Relaxed surfaces of Zr5Al6C9 (R-3m)

Miller indices refer to the conventional cell with roughly a = 3.3 Å, c = 74.8 Å. A slab's termination, or an adsorbate's site, needn't be the most stable one. Unless it was free, the lattice is the bulk crystal's, which may come from another functional.

A (0001) slab (6 Al, 9 C and 5 Zr atoms), relaxed in r2SCAN with the first 12 atoms held:
20
Lattice="3.3485 0 0 -1.6742 2.8999 0 0 0 37.9296" pbc="T T F"
Zr 1.674 0.967 12.403
C 0 1.933 13.79
Zr 0 0 15.043
C 1.674 0.967 16.618
Al 0 1.933 17.306
Al 1.674 0.967 19.311
C 0 1.933 19.313
Al 0 1.933 21.319
C 1.674 0.967 22.005
Zr 0 0 23.566
C 0 1.933 24.871
Zr 1.674 0.967 26.175
Al 0 0 7.559
C 1.674 0.967 8.054
Zr 0 1.933 9.81
C 0 0 11.007
C 0 0 27.59
Al 0 1.933 28.475
C 0 1.933 30.44
Al 0 0 30.634

A (0001) slab (6 Al, 9 C and 5 Zr atoms), relaxed in r2SCAN with the first 12 atoms held:
20
Lattice="3.3485 0 0 -1.6742 2.8999 0 0 0 37.9294" pbc="T T F"
Zr 0 1.933 11.77
C 0 0 13.022
Zr 1.674 0.967 14.41
C 0 1.933 15.798
Zr 0 0 17.05
C 1.674 0.967 18.626
Al 0 1.933 19.313
Al 1.674 0.967 21.319
C 0 1.933 21.32
Al 0 1.933 23.326
C 1.674 0.967 24.013
Zr 0 0 25.574
Al 1.674 0.967 7.298
C 0 0 7.49
Al 0 0 9.462
C 1.674 0.967 10.333
C 0 1.933 26.876
Zr 1.674 0.967 28.135
C 0 0 29.861
Al 0 1.933 30.366
